Relaxed surfaces of Fe4Ti2O9 (P1)

Miller indices refer to the conventional cell with roughly a = 8.8 Å, b = 8.8 Å, c = 5.5 Å, alpha = 105.5°, beta = 57.7°, gamma = 120.0°. A slab's termination, or an adsorbate's site, needn't be the most stable one. Unless it was free, the lattice is the bulk crystal's, which may come from another functional.

A (001) slab (24 Fe, 54 O and 12 Ti atoms, net moment 48 μB), relaxed in r2SCAN with the first 30 atoms held:
90
Lattice="8.7198 0 0 -4.3557 7.5627 0 0 0 28.1993" pbc="T T F"
Fe -0.03 0.127 12.006
Fe -0.022 5.15 12.026
Fe 4.421 2.735 12.077
O 0.179 3.4 12.902
O 2.841 3.445 12.927
O 4.51 5.923 12.919
O 1.503 6.204 12.921
O 4.455 0.883 12.997
O 7.176 0.939 12.982
O 1.537 1.085 12.985
O 5.911 3.671 13.003
O -1.551 6.025 13.031
Fe 2.933 5.194 13.719
Ti 2.93 0.155 13.809
Fe -1.371 2.673 13.8
Ti 5.867 0.181 14.367
Ti 1.497 2.699 14.367
Ti -2.871 5.177 14.417
O 2.888 1.727 15.187
O 5.971 1.846 15.221
O 0.001 1.974 15.204
O 1.646 4.368 15.169
O 2.853 6.752 15.2
O -2.749 6.894 15.214
O -1.463 4.263 15.258
O 4.356 4.479 15.259
O -0.04 7.028 15.254
Fe 0.03 0.144 16.141
Fe 4.433 2.672 16.193
Fe 0.137 5.239 16.168
Fe 5.864 0.069 7.986
Fe 1.459 2.587 8.006
Fe -2.85 5.125 7.982
O 1.574 5.822 8.326
O 4.261 5.949 8.325
O 1.58 0.798 8.359
O 4.261 0.945 8.395
O 7.36 1.061 8.378
O 5.88 3.29 8.397
O -0.135 3.433 8.374
O 3.038 3.535 8.352
O -1.338 6.102 8.36
Fe 0.048 0.077 9.163
Ti 4.368 2.585 9.225
Fe 0.044 5.129 9.206
Ti 2.91 0.025 9.638
Ti -1.397 2.604 9.609
Ti 2.943 5.174 9.551
O -0.028 1.666 10.625
O 3.06 1.753 10.583
O 5.771 1.897 10.63
O 4.303 4.172 10.552
O -1.336 4.276 10.606
O 1.446 4.393 10.579
O -0.024 6.704 10.623
O 3.077 6.794 10.563
O -2.906 6.904 10.616
Fe 1.511 2.656 11.422
Fe 5.915 0.093 11.489
Fe -2.9 5.086 11.499
Fe 3.016 0.319 16.747
Fe -1.358 2.731 16.723
Fe 2.977 5.288 16.686
O 1.443 1.04 17.582
O 7.483 0.963 17.553
O 4.521 1.209 17.641
O 3.123 3.488 17.562
O 5.802 3.601 17.641
O 0.137 3.745 17.558
O -1.297 6.034 17.62
O 1.446 6.084 17.603
O 4.527 6.209 17.628
Fe 1.565 2.771 18.526
Ti -2.786 5.279 18.536
Fe 5.941 0.238 18.59
Ti 0.122 0.266 18.991
Ti 4.462 2.743 19.027
Ti 0.145 5.301 18.989
O 0.248 1.891 19.83
O 1.466 4.346 19.833
O 4.626 4.41 19.834
O -1.379 4.605 19.816
O -2.899 6.85 19.827
O 3.008 7.111 19.841
O 5.832 1.835 19.868
O 2.979 2.063 19.859
O 0.253 6.921 19.86
Fe 3.021 0.242 20.232
Fe -1.335 2.777 20.215
Fe 3.02 5.294 20.218

A (11-1) slab (32 Fe, 72 O and 16 Ti atoms, net moment 64 μB), relaxed in r2SCAN with the first 54 atoms held:
120
Lattice="8.9833 0 0 -0.3953 12.4349 0 0 0 25.6179" pbc="T T F"
O 1.668 0.975 10.918
O 8.361 4.289 10.915
O 2.26 8.47 10.902
O 7.409 9.284 10.893
O 5.556 0.17 10.963
O 4.528 5.068 10.996
Fe 0.576 2.618 11.228
Ti 6.573 4.714 11.232
Ti 0.444 8.851 11.234
Fe 6.322 10.889 11.231
Ti 3.732 0.505 11.252
Fe 3.526 6.851 11.302
Fe 0.602 11.77 11.638
Fe 7.065 1.405 11.698
Ti 3.907 3.45 11.71
Fe 0.859 5.467 11.681
Fe 6.811 7.624 11.683
Fe 3.781 9.619 11.711
O 5.966 3.066 12.019
O 2.098 3.799 12.017
O -0.142 7.241 11.96
O 2.748 11.351 11.996
O 7.739 12.154 12.02
O 4.964 7.995 12.062
O 0.532 9.962 12.72
O 3.782 1.642 12.769
O 6.652 5.782 12.77
O 2.493 6.334 12.848
O 8.619 2.169 12.906
O 5.366 10.472 12.971
O 0.33 4.998 13.642
O 1.282 0.003 13.664
O 6.432 0.782 13.744
O 4.164 4.184 13.651
O 7.065 8.319 13.712
O 3.177 9.124 13.666
Ti 8.477 0.428 13.98
Ti 2.349 4.565 13.982
Fe 8.226 6.603 13.98
Ti 5.241 8.654 14.001
Fe 2.086 10.767 13.977
Fe 5.43 2.565 14.051
Fe 2.763 1.181 14.429
Fe 8.716 3.338 14.432
Fe 2.507 7.484 14.387
Fe 8.574 9.554 14.447
Fe 5.686 5.333 14.46
Ti 5.416 11.599 14.459
O 1.762 2.955 14.709
O 4.653 7.065 14.745
O 6.868 3.709 14.81
O 0.661 7.868 14.769
O 7.475 11.215 14.767
O 3.607 11.948 14.765
O 8.072 2.336 7.425
O 4.792 10.63 7.476
O 1.988 6.591 7.55
O 0.912 0.259 8.153
O 5.765 1.233 8.192
O 3.675 4.371 8.203
O 8.802 5.29 8.231
O 6.632 8.561 8.236
O 2.514 9.481 8.185
Ti 8.095 0.862 8.417
Ti 1.861 4.994 8.498
Ti 4.886 9.159 8.474
Fe 4.861 2.777 8.589
Fe 1.6 11.09 8.593
Fe 7.8 6.845 8.684
Fe 8.139 3.633 8.788
Ti 2.082 7.845 8.847
Fe 4.929 11.972 8.785
Fe 2.193 1.551 9.018
Fe 4.936 5.677 9.026
Fe 7.917 9.876 8.978
O 6.965 11.542 8.958
O 1.251 3.221 9.092
O 4.07 7.438 9.122
O 6.239 4.006 9.219
O 0.215 8.205 9.203
O 3.01 12.33 9.246
O 8.076 1.772 10.007
O 1.941 5.935 10.057
O 4.805 10.073 10.069
O 0.543 10.625 10.116
O 3.843 2.331 10.212
O 6.631 6.438 10.166
O 8.608 1.516 15.502
O 2.462 5.663 15.486
O 5.362 9.808 15.506
O 4.328 2.07 15.562
O 1.118 10.314 15.624
O 7.177 6.195 15.674
O -0.016 4.033 16.411
O 2.197 0.68 16.504
O 2.841 8.075 16.522
O 5.731 12.312 16.453
O 5.028 4.733 16.622
Fe 4.088 6.468 16.649
Fe 1.199 2.337 16.662
O 7.917 8.876 16.688
Fe 7.071 10.609 16.723
Ti 4.252 0.306 16.842
Ti 7.071 4.282 16.877
Ti 0.972 8.539 16.869
Fe 7.639 1.03 17.122
Fe 1.357 5.267 17.086
Fe 4.202 9.425 17.058
Fe 4.128 3.131 17.159
Ti 7.185 7.149 17.225
Fe 1.158 11.374 17.216
O 2.361 3.662 17.531
O 0.432 6.862 17.497
O 5.429 7.714 17.458
O 3.343 11.092 17.472
O 8.287 11.924 17.531
O 6.899 2.658 17.61
O 4.337 1.531 18.114
O 7.2 5.539 18.168
O 1.117 9.715 18.161

A (011) slab (24 Fe, 54 O and 12 Ti atoms, net moment 48 μB), relaxed in r2SCAN with the first 33 atoms held:
90
Lattice="8.7315 0 0 1.5678 8.8969 0 0 0 27.5568" pbc="T T F"
O 7.308 8.726 11.366
Ti 8.701 7.486 11.558
Ti 2.892 7.183 12.085
Fe 1.428 4.129 12.232
O 4.242 5.938 12.308
O 7.36 6.064 12.301
O 1.344 6.124 12.37
O 6.98 1.859 12.524
O 4.332 1.821 12.573
O 1.339 2.087 12.641
Fe 4.278 3.795 12.639
Fe 2.743 0.782 12.893
Ti 5.642 0.453 13.357
Fe 5.77 6.276 13.612
O 8.605 8.046 13.597
O 2.98 8.171 13.678
O 5.716 8.27 13.696
O 2.665 4.031 13.933
O 8.701 4.019 13.858
O 5.72 4.2 13.959
Fe 8.526 5.932 14.036
Fe 7.14 2.927 14.116
Ti 1.287 2.591 14.671
O 2.663 1.357 14.895
O 5.83 1.43 14.935
Fe 10.067 8.46 14.925
O 8.499 1.57 14.985
O 4.303 6.06 15.233
O 6.971 6.149 15.255
O 1.382 6.264 15.319
Fe 4.297 8.087 15.299
Ti 2.775 5.024 15.511
Ti 5.698 4.722 16.038
O 7.98 1.922 7.297
O 7.426 8.385 8.06
Ti 7.384 0.537 8.259
Fe 7.315 6.546 8.38
O 1.57 8.163 8.408
O 1.421 4.293 8.535
Fe 8.596 3.146 8.617
O 4.052 4.278 8.681
O 7.375 4.672 8.723
Fe 1.523 6.146 8.884
Ti 2.918 3.09 9.383
O 1.27 1.847 9.49
O 4.149 1.607 9.682
O 5.824 6.674 9.74
Fe 2.885 8.815 9.74
O 7.288 1.634 9.783
O 8.618 6.494 10.009
Fe 5.681 8.578 9.966
Fe 4.432 5.424 10.118
O 2.963 6.655 10.066
Ti 7.313 4.964 10.677
Fe 5.649 2.029 10.945
O 8.602 3.765 10.986
O 2.977 3.868 11.037
O 5.705 4.064 11.011
Fe 8.67 1.685 11.277
O 1.506 8.528 11.314
O 4.162 8.652 11.272
Fe 4.223 1.633 16.149
O 7.059 3.49 16.279
O 1.446 3.563 16.277
O 4.14 3.645 16.294
O 2.657 8.305 16.448
O 8.705 8.215 16.537
Fe 7.181 1.317 16.605
O 5.715 8.577 16.615
Fe 7.071 7.276 16.839
Ti 1.264 6.87 17.418
O 2.665 5.538 17.537
O 5.756 5.758 17.57
Fe 8.574 3.665 17.656
O 5.518 1.665 17.798
O 8.61 5.623 17.83
O 8.617 1.748 17.864
Fe 2.742 3.478 17.922
O 2.784 1.581 18.015
Fe 1.213 0.371 18.105
Fe 4.211 6.22 18.633
Ti 4.249 0.229 18.809
O 1.626 7.864 18.801
O 6.974 7.659 18.87
O 4.282 8.09 19.047
O 4.143 4.037 19.176
Fe 7.074 5.758 19.196
Ti 5.476 2.822 19.276
O 7.033 3.852 19.381
O 4.771 1.362 20.172
